Relaxed structures from a DFT study of these cases:
- MoO2Cl2 adsorbed on a full inhibitor layer of aniline (bound by aniline + OH* → C6H6N* + H2O; 4.3 per nm²) on amorphous InGaZnO4 with 6.9 OH per nm²
- the reaction MoO2Cl2 → MoO2Cl* + Cl* at a full inhibitor layer of aniline (bound by aniline + OH* → C6H6N* + H2O; 4.3 per nm²) on amorphous InGaZnO4 with 6.9 OH per nm²
- the reaction [C6H6N]* + MoO2Cl2 → Cl* + [C6H6N]MoO2Cl at a full inhibitor layer of aniline (bound by aniline + OH* → C6H6N* + H2O; 4.3 per nm²) on amorphous InGaZnO4 with 6.9 OH per nm²
- MoO2Cl2 adsorbed on a full inhibitor layer of aniline (bound by aniline + OH* → C6H6N* + H2O; 4.3 per nm²), less one molecule per cell, on amorphous InGaZnO4 with 6.9 OH per nm²
- the reaction [C6H6N]* + MoO2Cl2 → Cl* + [C6H6N]MoO2Cl at a full inhibitor layer of aniline (bound by aniline + OH* → C6H6N* + H2O; 4.3 per nm²), less one molecule per cell, on amorphous InGaZnO4 with 6.9 OH per nm²
- the reaction MoO2Cl2 → MoO2Cl* + Cl* at a full inhibitor layer of aniline (bound by aniline + OH* → C6H6N* + H2O; 4.3 per nm²), less one molecule per cell, on amorphous InGaZnO4 with 6.9 OH per nm²

They can include metastable forms and reference structures, such as a clean host or a free molecule. Learned potentials proposed many of the starting structures, and made any amorphous part.

A slab (C30Cl2Ga12H39In12MoN5O52Zn12), relaxed in r2SCAN+rVV10 with the first 49 atoms held:
165
Lattice="10.829 0 0 0.3179 10.7511 0 0 0 32.5" pbc="T T F"
H 6.159 1.301 6.038
H 9.985 6.903 6
O 6.706 1.677 6.732
H 1.831 8.44 6.737
O 10.09 6.826 6.95
O 8.868 9.608 7.05
H 6.772 5.285 7.134
O 2.513 8.651 7.381
H 3.297 10.146 7.561
Zn 3.717 7.121 7.902
Zn 6.086 3.032 8.03
O 6.423 4.947 7.963
O 2.601 5.678 8.016
In 7.698 0.346 8.124
Zn 0.766 6.134 8.088
Ga 9.493 8.29 8.071
O 3.888 10.652 8.162
O 5.386 7.717 8.442
O 4.489 2.702 9.114
O 0.259 7.92 9.051
O 1.716 3.176 9.243
Zn 1.709 9.127 9.236
Ga 4.83 9.322 9.173
O 7.258 2.042 9.269
In 2.622 1.39 9.402
H 9.552 5.044 9.396
O 10.501 5.272 9.447
O 6.345 10.305 9.376
O 8.415 7.617 9.45
In 3.377 4.463 9.578
In 6.727 6.307 9.645
O 9.246 10.389 9.787
O 0.994 0.127 9.881
O 3.435 8.629 10.243
In 5.629 1.426 10.6
O 8.09 4.944 10.619
O 4.987 5.459 10.582
Ga 10.218 0.599 10.681
O 9.913 2.411 10.734
Zn 8.079 2.971 10.749
In 10.23 7.105 10.838
In 7.68 9.351 10.783
In 0.573 3.853 10.89
O 3.678 0.929 11.12
O 2.184 5.177 11.183
Zn 4.381 7.154 11.381
O 6.287 7.765 11.385
O 6.467 2.804 11.964
Zn 2.419 8.977 11.968
O 0.56 8.529 11.823
O 6.563 0.072 11.975
O 10.422 5.541 12.205
O 1.525 2.385 12.257
Zn 5.685 4.583 12.285
Ga 8.7 4.988 12.43
O 8.755 8.31 12.461
O 10.009 0.339 12.558
Ga 2.917 1.247 12.851
O 3.304 7.352 12.915
Ga 7.099 7.541 13.078
Ga 10.273 9.323 13.081
O 8.948 3.324 13.199
O 7.189 5.714 13.201
In 2.277 5.425 13.266
O 3.049 10.172 13.256
In 6.555 1.3 13.579
In 10.75 2.16 13.631
O 4.247 4.644 13.624
O 4.432 1.707 13.909
O 6.014 8.429 14.245
Zn 4.101 8.607 14.169
O 1.04 4.046 14.623
H 1.018 7.511 14.64
O 1.524 1.288 14.72
O 11.051 9.135 14.722
Ga 4.743 3.326 14.77
O 1.319 6.585 14.764
O 6.609 3.016 14.941
Zn 1.865 10.152 14.891
Ga 8.386 3.501 14.985
O 7.788 10.749 14.951
O 9.556 2.178 15.523
O 9.122 5.095 15.463
Ga 6.95 9.249 15.622
Ga 0.213 5.411 15.75
O 8.29 8.021 15.814
O 3.255 9.152 15.844
H 3.705 5.902 15.852
Zn 8.73 0.647 16.258
In 1.706 2.675 16.263
H 3.962 9.634 16.316
Zn 10.197 8.627 16.412
H 6.311 1.363 16.46
N 3.89 3.291 16.491
Ga 8.575 6.415 16.675
C 3.829 5.71 16.913
O 10.388 6.782 16.94
H 4.264 2.471 16.976
H 2.033 0.225 17.118
N 5.846 9.644 17.107
O 0.767 4.31 17.225
C 3.976 4.407 17.382
H 3.611 7.762 17.418
H 10.655 0.05 17.453
C 6.321 1.162 17.522
N 10.085 10.279 17.483
N 1.722 1.051 17.62
H 5.579 8.81 17.621
C 3.803 6.772 17.812
H 6.983 3.145 17.999
H 1.026 4.778 18.026
N 7.412 5.852 18.007
C 6.186 10.668 17.998
H 6.545 6.365 18.113
H 9.443 4.172 18.326
C 6.668 2.187 18.402
C 4.116 4.183 18.753
H 8.919 8.221 18.813
H 2.594 9.503 18.781
C 9.711 10.224 18.868
C 1.969 0.874 18.972
H 4.211 3.17 19.124
H 10.082 1.464 19.244
C 7.918 5.404 19.225
C 3.963 6.551 19.174
C 9.004 4.517 19.257
C 9.134 9.089 19.43
C 6.048 10.516 19.382
H 1.698 2.936 19.528
C 2.557 10.34 19.475
C 4.119 5.249 19.641
C 9.662 0.569 19.688
C 6.553 2.008 19.772
H 5.682 9.574 19.778
C 1.904 1.932 19.889
H 3.932 7.381 19.872
Cl 0.664 6.804 19.951
C 6.058 0.797 20.248
C 7.359 5.808 20.448
H 6.523 6.499 20.442
H 6.831 2.803 20.454
H 10.374 3.404 20.465
C 9.525 4.08 20.464
H 4.236 5.054 20.701
C 8.881 9.036 20.797
C 2.738 10.128 20.832
C 9.428 0.507 21.051
C 2.093 1.712 21.247
H 8.456 8.134 21.219
H 2.938 9.127 21.195
H 5.936 0.644 21.314
C 9.199 10.112 21.615
C 2.348 0.435 21.732
H 9.669 1.363 21.671
C 8.976 4.497 21.674
C 7.882 5.359 21.651
H 2.032 2.551 21.929
Mo 1.21 6.389 22.083
O 2.761 6.994 22.329
O 1.3 4.735 22.356
H 9.384 4.145 22.612
H 7.438 5.695 22.581
H 9.021 10.059 22.682
H 2.484 0.264 22.793
Cl 10.664 7.34 23.59

A slab (C30Cl2Ga12H39In12MoN5O52Zn12), relaxed in r2SCAN+rVV10 with the first 49 atoms held:
165
Lattice="10.829 0 0 0.3179 10.7511 0 0 0 32.5" pbc="T T F"
H 6.159 1.301 6.038
H 9.985 6.903 6
O 6.706 1.677 6.732
H 1.831 8.44 6.737
O 10.09 6.826 6.95
O 8.868 9.608 7.05
H 6.772 5.285 7.134
O 2.513 8.651 7.381
H 3.297 10.146 7.561
Zn 3.717 7.121 7.902
Zn 6.086 3.032 8.03
O 6.423 4.947 7.963
O 2.601 5.678 8.016
In 7.698 0.346 8.124
Zn 0.766 6.134 8.088
Ga 9.493 8.29 8.071
O 3.888 10.652 8.162
O 5.386 7.717 8.442
O 4.489 2.702 9.114
O 0.259 7.92 9.051
O 1.716 3.176 9.243
Zn 1.709 9.127 9.236
Ga 4.83 9.322 9.173
O 7.258 2.042 9.269
In 2.622 1.39 9.402
H 9.552 5.044 9.396
O 10.501 5.272 9.447
O 6.345 10.305 9.376
O 8.415 7.617 9.45
In 3.377 4.463 9.578
In 6.727 6.307 9.645
O 9.246 10.389 9.787
O 0.994 0.127 9.881
O 3.435 8.629 10.243
In 5.629 1.426 10.6
O 8.09 4.944 10.619
O 4.987 5.459 10.582
Ga 10.218 0.599 10.681
O 9.913 2.411 10.734
Zn 8.079 2.971 10.749
In 10.23 7.105 10.838
In 7.68 9.351 10.783
In 0.573 3.853 10.89
O 3.678 0.929 11.12
O 2.184 5.177 11.183
Zn 4.381 7.154 11.381
O 6.287 7.765 11.385
O 6.467 2.804 11.964
Zn 2.419 8.977 11.968
O 0.564 8.527 11.816
O 6.568 0.074 11.978
O 1.529 2.381 12.241
O 10.418 5.537 12.203
Zn 5.683 4.582 12.286
Ga 8.695 4.986 12.434
O 8.761 8.309 12.452
O 10.008 0.336 12.555
Ga 2.917 1.246 12.855
O 3.302 7.35 12.913
Ga 7.106 7.545 13.079
Ga 10.281 9.319 13.073
O 8.936 3.312 13.191
O 7.184 5.718 13.198
In 2.282 5.424 13.268
O 3.055 10.169 13.256
In 6.54 1.303 13.584
In 10.752 2.164 13.603
O 4.252 4.648 13.635
O 4.427 1.714 13.912
O 6.02 8.45 14.233
Zn 4.107 8.609 14.159
O 1.032 4.041 14.605
H 1.02 7.504 14.635
O 1.531 1.288 14.697
O 11.065 9.143 14.711
Ga 4.734 3.329 14.787
O 1.306 6.576 14.761
Zn 1.881 10.157 14.904
O 7.457 0.027 14.984
O 6.601 3.004 14.96
Ga 8.378 3.481 14.981
O 9.107 5.088 15.42
O 9.586 2.18 15.508
Ga 6.961 9.251 15.621
Ga 0.189 5.393 15.73
O 8.31 8.02 15.728
O 3.256 9.131 15.841
H 3.805 5.927 15.883
Zn 8.842 0.593 16.188
In 1.645 2.658 16.256
H 3.979 9.57 16.331
Zn 10.221 8.59 16.385
H 6.292 1.303 16.545
N 3.84 3.29 16.484
Ga 8.547 6.419 16.617
C 3.706 5.706 16.942
O 10.358 6.753 16.924
H 4.212 2.48 16.988
N 5.835 9.556 17.105
H 2.12 0.248 17.184
O 0.67 4.272 17.224
C 3.784 4.391 17.395
H 3.316 7.736 17.448
N 10.091 10.222 17.47
H 10.986 10.728 17.518
N 1.672 1.046 17.625
C 6.131 1.116 17.598
H 5.591 8.7 17.594
H 6.382 6.344 17.843
C 3.445 6.735 17.843
N 7.279 5.875 17.854
H 1.024 4.758 17.978
C 6.023 10.596 18.022
H 6.618 3.128 18.145
C 6.294 2.157 18.507
H 9.397 4.382 18.465
C 3.649 4.127 18.76
H 9.366 7.973 18.775
C 9.587 10.116 18.816
H 2.487 9.534 18.874
C 1.687 0.876 19
H 3.701 3.105 19.116
C 7.628 5.43 19.124
H 9.44 1.471 19.189
C 3.293 6.47 19.199
C 8.772 4.642 19.316
C 9.236 8.881 19.355
C 5.736 10.425 19.381
H 1.149 2.899 19.487
C 2.277 10.361 19.549
C 9.178 0.506 19.611
C 3.41 5.161 19.654
H 5.394 9.456 19.733
C 1.386 1.919 19.888
C 6.015 1.97 19.853
H 3.07 7.275 19.891
H 5.95 6.344 20.111
C 6.835 5.732 20.243
C 5.561 0.724 20.274
H 6.148 2.783 20.556
C 9.108 4.182 20.579
H 9.992 3.566 20.703
H 3.308 4.928 20.709
C 8.799 8.792 20.672
C 8.774 0.409 20.932
O 0.429 6.563 20.886
C 2.268 10.159 20.918
H 8.526 7.822 21.071
H 5.321 0.559 21.319
C 1.383 1.709 21.259
H 2.49 9.173 21.31
H 8.719 1.308 21.535
C 7.179 5.265 21.503
C 8.735 9.928 21.468
C 8.321 4.491 21.687
C 1.667 0.454 21.79
H 1.15 2.535 21.92
H 6.549 5.515 22.35
Mo 0.674 6.316 22.524
H 8.405 9.856 22.497
H 8.585 4.118 22.67
O 0.589 4.661 22.798
H 1.661 0.295 22.861
Cl 2.76 6.999 23.059
Cl 9.976 7.388 23.78

A slab (C30Cl2Ga12H39In12MoN5O52Zn12), relaxed in r2SCAN+rVV10 with the first 49 atoms held:
165
Lattice="10.829 0 0 0.3179 10.7511 0 0 0 32.5" pbc="T T F"
H 6.159 1.301 6.038
H 9.985 6.903 6
O 6.706 1.677 6.732
H 1.831 8.44 6.737
O 10.09 6.826 6.95
O 8.868 9.608 7.05
H 6.772 5.285 7.134
O 2.513 8.651 7.381
H 3.297 10.146 7.561
Zn 3.717 7.121 7.902
Zn 6.086 3.032 8.03
O 6.423 4.947 7.963
O 2.601 5.678 8.016
In 7.698 0.346 8.124
Zn 0.766 6.134 8.088
Ga 9.493 8.29 8.071
O 3.888 10.652 8.162
O 5.386 7.717 8.442
O 4.489 2.702 9.114
O 0.259 7.92 9.051
O 1.716 3.176 9.243
Zn 1.709 9.127 9.236
Ga 4.83 9.322 9.173
O 7.258 2.042 9.269
In 2.622 1.39 9.402
H 9.552 5.044 9.396
O 10.501 5.272 9.447
O 6.345 10.305 9.376
O 8.415 7.617 9.45
In 3.377 4.463 9.578
In 6.727 6.307 9.645
O 9.246 10.389 9.787
O 0.994 0.127 9.881
O 3.435 8.629 10.243
In 5.629 1.426 10.6
O 8.09 4.944 10.619
O 4.987 5.459 10.582
Ga 10.218 0.599 10.681
O 9.913 2.411 10.734
Zn 8.079 2.971 10.749
In 10.23 7.105 10.838
In 7.68 9.351 10.783
In 0.573 3.853 10.89
O 3.678 0.929 11.12
O 2.184 5.177 11.183
Zn 4.381 7.154 11.381
O 6.287 7.765 11.385
O 6.467 2.804 11.964
Zn 2.419 8.977 11.968
O 0.547 8.556 11.818
O 6.57 0.074 12
O 10.415 5.516 12.173
O 1.46 2.341 12.288
Zn 5.708 4.574 12.304
Ga 8.699 4.976 12.45
O 8.748 8.307 12.451
O 9.935 0.371 12.555
Ga 2.884 1.234 12.813
O 3.336 7.37 12.911
Ga 7.1 7.535 13.057
Ga 10.247 9.354 13.061
In 2.365 5.406 13.236
O 7.196 5.719 13.237
O 2.976 10.188 13.28
O 8.896 3.419 13.396
In 6.558 1.307 13.612
In 10.656 2.214 13.689
O 4.29 4.634 13.651
O 4.373 1.668 13.88
Zn 4.12 8.633 14.165
O 6.054 8.413 14.256
O 1.203 4.004 14.585
O 1.274 6.591 14.575
H 0.974 7.521 14.571
O 10.918 9.173 14.735
O 1.279 1.234 14.839
Ga 4.681 3.255 14.781
O 6.542 2.972 14.916
Zn 1.791 10.118 14.93
O 7.346 0.051 15.151
Ga 8.265 3.755 15.244
O 9.393 5.383 15.441
Ga 0.392 5.342 15.62
O 9.456 2.377 15.674
Ga 6.915 9.218 15.689
O 3.137 9.033 15.787
H 3.903 5.826 15.901
O 8.315 8.039 16.042
H 3.843 9.428 16.335
Zn 8.617 0.862 16.363
In 1.595 2.566 16.365
N 3.801 3.177 16.486
Zn 10.044 8.955 16.457
H 6.315 5.034 16.58
Ga 8.487 6.359 16.746
N 7.282 4.831 16.827
H 5.985 1.053 17.029
H 4.171 2.364 16.988
C 3.75 5.598 16.955
N 5.594 9.235 17.019
O 0.671 4.278 17.157
Cl 0.554 7.311 17.251
H 5.351 8.291 17.305
H 1.906 0.149 17.418
C 3.734 4.277 17.398
H 3.409 7.634 17.478
N 9.758 10.473 17.709
N 1.57 1.026 17.804
H 10.339 0.193 17.857
H 9.115 3.192 17.899
C 3.498 6.626 17.86
C 5.613 0.687 17.985
H 0.697 4.621 18.07
C 5.511 10.108 18.102
C 7.322 4.353 18.183
H 7.819 8.698 18.299
C 8.354 3.518 18.603
O 8.898 6.525 18.555
C 3.499 4.008 18.747
H 5.695 5.599 18.807
H 5.933 2.535 18.992
C 9.19 10.184 18.999
C 5.59 1.518 19.095
H 3.48 2.981 19.089
C 6.435 4.875 19.121
C 1.528 0.956 19.187
C 3.244 6.355 19.199
C 8.211 9.214 19.161
H 2.041 9.563 19.253
C 5.012 9.671 19.33
H 4.691 8.64 19.429
H 1.14 3.053 19.502
C 3.25 5.038 19.637
O 0.293 5.177 19.752
C 1.94 10.469 19.843
C 8.46 3.185 19.95
H 2.983 7.158 19.878
H 10.108 0.834 20.033
C 1.291 2.092 19.974
Mo 10.039 6.481 19.977
C 9.336 0.09 20.133
O 10.981 7.867 20.175
C 5.13 1.067 20.324
H 9.294 2.59 20.285
C 7.759 8.863 20.426
C 4.995 10.512 20.429
C 6.516 4.496 20.451
H 7.019 8.076 20.522
H 3.025 4.799 20.67
C 7.524 3.637 20.869
H 5.127 1.727 21.183
H 5.806 4.899 21.164
C 1.851 10.385 21.221
C 1.219 2.003 21.357
H 4.631 10.139 21.378
C 9.177 10.519 21.395
C 8.237 9.514 21.555
H 1.893 9.408 21.69
H 1.033 2.906 21.93
H 7.612 3.358 21.911
C 1.356 0.775 21.998
Cl 9.121 6.158 22.036
H 9.255 0.296 22.254
H 7.884 9.234 22.54
H 1.289 0.704 23.076

A slab (C30Ga12H39In12N5O50Zn12), relaxed in r2SCAN+rVV10 with the first 49 atoms held:
160
Lattice="10.829 0 0 0.3179 10.7511 0 0 0 30" pbc="T T F"
H 6.159 1.301 6.038
H 9.985 6.903 6
O 6.706 1.677 6.732
H 1.831 8.44 6.737
O 10.09 6.826 6.95
O 8.868 9.608 7.05
H 6.772 5.285 7.134
O 2.513 8.651 7.381
H 3.297 10.146 7.561
Zn 3.717 7.121 7.902
Zn 6.086 3.032 8.03
O 6.423 4.947 7.963
O 2.601 5.678 8.016
In 7.698 0.346 8.124
Zn 0.766 6.134 8.088
Ga 9.493 8.29 8.071
O 3.888 10.652 8.162
O 5.386 7.717 8.442
O 4.489 2.702 9.114
O 0.259 7.92 9.051
O 1.716 3.176 9.243
Zn 1.709 9.127 9.236
Ga 4.83 9.322 9.173
O 7.258 2.042 9.269
In 2.622 1.39 9.402
H 9.552 5.044 9.396
O 10.501 5.272 9.447
O 6.345 10.305 9.376
O 8.415 7.617 9.45
In 3.377 4.463 9.578
In 6.727 6.307 9.645
O 9.246 10.389 9.787
O 0.994 0.127 9.881
O 3.435 8.629 10.243
In 5.629 1.426 10.6
O 8.09 4.944 10.619
O 4.987 5.459 10.582
Ga 10.218 0.599 10.681
O 9.913 2.411 10.734
Zn 8.079 2.971 10.749
In 10.23 7.105 10.838
In 7.68 9.351 10.783
In 0.573 3.853 10.89
O 3.678 0.929 11.12
O 2.184 5.177 11.183
Zn 4.381 7.154 11.381
O 6.287 7.765 11.385
O 6.467 2.804 11.964
Zn 2.419 8.977 11.968
O 0.562 8.532 11.813
O 6.57 0.076 11.981
O 1.525 2.377 12.246
O 10.416 5.537 12.203
Zn 5.679 4.581 12.29
Ga 8.693 4.988 12.432
O 8.758 8.31 12.454
O 10 0.34 12.554
Ga 2.914 1.242 12.847
O 3.301 7.349 12.91
Ga 7.102 7.545 13.078
Ga 10.278 9.323 13.069
O 8.932 3.317 13.195
O 7.181 5.718 13.199
In 2.286 5.42 13.269
O 3.046 10.17 13.26
In 6.528 1.305 13.589
In 10.746 2.166 13.606
O 4.255 4.646 13.641
O 4.416 1.71 13.913
O 6.012 8.45 14.226
Zn 4.096 8.6 14.165
O 1.051 4.048 14.606
H 1.022 7.507 14.634
O 1.505 1.28 14.714
O 11.049 9.157 14.712
Ga 4.715 3.321 14.797
O 1.31 6.579 14.75
Zn 1.878 10.153 14.914
O 7.418 0.041 15.015
O 6.587 3.002 14.979
Ga 8.364 3.486 14.983
O 9.093 5.092 15.429
O 9.57 2.18 15.509
Ga 6.938 9.247 15.626
Ga 0.194 5.394 15.716
O 8.292 8.024 15.744
O 3.234 9.108 15.842
H 3.835 5.913 15.902
Zn 8.83 0.593 16.186
In 1.618 2.632 16.275
H 3.96 9.536 16.339
Zn 10.21 8.618 16.384
N 3.814 3.271 16.492
Ga 8.557 6.432 16.629
H 6.28 1.271 16.681
O 10.373 6.776 16.886
H 4.179 2.455 16.991
C 3.749 5.691 16.963
N 5.791 9.493 17.097
O 0.711 4.284 17.197
H 2.094 0.229 17.293
C 3.788 4.372 17.409
H 3.423 7.728 17.485
H 5.565 8.612 17.547
N 10.067 10.241 17.489
H 10.961 10.749 17.547
C 6.058 1.035 17.716
N 1.657 1.057 17.687
C 3.531 6.723 17.872
H 0.14 4.272 17.973
H 6.472 5.917 17.974
N 7.48 5.86 18.022
C 5.937 10.495 18.059
H 6.534 3.01 18.402
C 6.179 2.023 18.688
C 3.651 4.106 18.773
H 10.042 5.771 18.794
H 9.362 7.987 18.758
C 9.556 10.123 18.833
C 1.594 0.945 19.069
H 3.666 3.081 19.121
H 2.276 9.576 19.06
H 9.369 1.48 19.238
C 3.384 6.457 19.228
C 7.959 5.44 19.253
H 1.166 3.02 19.448
C 9.231 8.878 19.36
C 5.594 10.249 19.395
C 9.34 5.379 19.524
C 9.124 0.502 19.641
C 3.454 5.141 19.674
H 5.252 9.258 19.678
C 2.082 10.444 19.687
C 1.305 2.041 19.894
H 3.203 7.266 19.926
C 5.833 1.765 20.007
H 6.01 5.131 20.105
C 5.371 0.499 20.347
C 7.078 5.071 20.282
H 3.337 4.908 20.727
C 8.815 8.755 20.681
H 5.93 2.537 20.757
C 9.806 4.935 20.753
H 10.877 4.92 20.929
C 8.732 0.377 20.964
H 8.579 7.771 21.072
C 1.977 10.303 21.06
C 1.21 1.892 21.27
H 5.085 0.282 21.369
C 7.559 4.634 21.506
H 2.093 9.32 21.504
C 8.733 9.88 21.49
H 8.667 1.267 21.579
C 8.926 4.544 21.755
C 1.386 0.651 21.869
H 0.98 2.759 21.88
H 6.852 4.361 22.282
H 8.424 9.787 22.524
H 9.292 4.2 22.713
H 1.298 0.537 22.942

A slab (C30Cl2Ga12H39In12MoN5O52Zn12), relaxed in r2SCAN+rVV10 with the first 49 atoms held:
165
Lattice="10.829 0 0 0.3179 10.7511 0 0 0 32.5" pbc="T T F"
H 6.159 1.301 6.038
H 9.985 6.903 6
O 6.706 1.677 6.732
H 1.831 8.44 6.737
O 10.09 6.826 6.95
O 8.868 9.608 7.05
H 6.772 5.285 7.134
O 2.513 8.651 7.381
H 3.297 10.146 7.561
Zn 3.717 7.121 7.902
Zn 6.086 3.032 8.03
O 6.423 4.947 7.963
O 2.601 5.678 8.016
In 7.698 0.346 8.124
Zn 0.766 6.134 8.088
Ga 9.493 8.29 8.071
O 3.888 10.652 8.162
O 5.386 7.717 8.442
O 4.489 2.702 9.114
O 0.259 7.92 9.051
O 1.716 3.176 9.243
Zn 1.709 9.127 9.236
Ga 4.83 9.322 9.173
O 7.258 2.042 9.269
In 2.622 1.39 9.402
H 9.552 5.044 9.396
O 10.501 5.272 9.447
O 6.345 10.305 9.376
O 8.415 7.617 9.45
In 3.377 4.463 9.578
In 6.727 6.307 9.645
O 9.246 10.389 9.787
O 0.994 0.127 9.881
O 3.435 8.629 10.243
In 5.629 1.426 10.6
O 8.09 4.944 10.619
O 4.987 5.459 10.582
Ga 10.218 0.599 10.681
O 9.913 2.411 10.734
Zn 8.079 2.971 10.749
In 10.23 7.105 10.838
In 7.68 9.351 10.783
In 0.573 3.853 10.89
O 3.678 0.929 11.12
O 2.184 5.177 11.183
Zn 4.381 7.154 11.381
O 6.287 7.765 11.385
O 6.467 2.804 11.964
Zn 2.419 8.977 11.968
O 0.568 8.526 11.81
O 6.567 0.076 11.979
O 10.42 5.533 12.204
O 1.526 2.377 12.252
Zn 5.68 4.584 12.292
Ga 8.697 4.983 12.434
O 8.77 8.307 12.438
O 10.008 0.33 12.556
Ga 2.916 1.241 12.849
O 3.292 7.345 12.909
Ga 7.114 7.552 13.077
Ga 10.29 9.312 13.073
O 8.928 3.298 13.178
O 7.188 5.722 13.2
In 2.274 5.42 13.268
O 3.06 10.167 13.262
In 6.514 1.313 13.58
In 10.746 2.152 13.607
O 4.246 4.658 13.638
O 4.409 1.728 13.916
O 6.014 8.466 14.211
Zn 4.1 8.579 14.17
O 1.031 4.029 14.616
H 1.011 7.496 14.639
O 1.498 1.271 14.725
O 11.096 9.125 14.699
Ga 4.712 3.344 14.802
O 1.293 6.565 14.766
Zn 1.907 10.147 14.921
O 7.429 0.069 14.996
O 6.58 3.013 14.967
Ga 8.358 3.467 14.962
O 9.111 5.081 15.354
O 9.572 2.188 15.517
O 8.364 8.093 15.577
Ga 6.952 9.269 15.592
Ga 0.184 5.374 15.731
H 3.58 5.919 15.949
O 3.249 9.076 15.854
Zn 8.815 0.607 16.204
In 1.602 2.639 16.281
Ga 8.529 6.476 16.419
Zn 10.244 8.618 16.373
H 3.973 9.476 16.374
N 3.803 3.276 16.49
H 6.251 1.283 16.581
O 10.301 6.76 16.894
H 4.181 2.464 16.985
C 3.512 5.668 17.002
N 5.872 9.499 17.115
H 2.115 0.25 17.234
O 0.597 4.253 17.245
C 3.701 4.354 17.425
H 10.658 -0.001 17.524
Cl 6.76 5.952 17.532
N 10.085 10.234 17.472
C 6.118 1.068 17.633
H 3.036 7.663 17.557
H 5.698 8.616 17.587
N 1.654 1.043 17.671
C 3.216 6.662 17.928
H 1.029 4.747 17.953
C 6.052 10.529 18.042
H 6.577 3.076 18.204
C 6.285 2.092 18.563
H 9.272 7.972 18.701
C 3.629 4.056 18.786
C 9.595 10.098 18.821
H 2.57 9.568 18.948
C 1.704 0.894 19.052
H 3.748 3.032 19.12
H 9.546 1.428 19.269
C 3.131 6.364 19.285
C 9.205 8.86 19.322
C 5.805 10.323 19.405
H 1.125 2.91 19.519
H 9.98 4.214 19.484
C 2.341 10.397 19.614
C 9.25 0.46 19.66
H 7.553 4.531 19.676
C 3.347 5.055 19.709
H 5.499 9.339 19.748
C 1.393 1.942 19.929
C 6.044 1.869 19.911
H 2.874 7.135 20.003
C 5.628 0.605 20.317
C 9.569 4.625 20.399
C 8.198 4.798 20.502
H 6.176 2.66 20.639
C 8.81 8.736 20.649
H 3.258 4.8 20.759
H 5.796 5.374 20.82
C 8.886 0.327 20.99
H 8.524 7.762 21.026
C 2.354 10.212 20.986
C 1.419 1.752 21.304
H 5.419 0.414 21.362
H 0.646 4.87 21.373
H 2.6 9.237 21.393
C 10.4 4.986 21.455
C 8.819 9.839 21.491
H 8.897 1.2 21.632
C 7.641 5.358 21.655
N 6.267 5.623 21.689
C 1.741 0.513 21.847
H 1.171 2.579 21.959
H 8.527 9.735 22.529
C 9.844 5.509 22.618
C 8.475 5.702 22.725
O 3.549 5.901 22.804
Cl 5.303 8.674 22.834
H 1.754 0.367 22.919
Mo 5.144 6.414 23.054
H 10.487 5.789 23.444
H 8.055 6.132 23.627
O 5.726 5.944 24.568
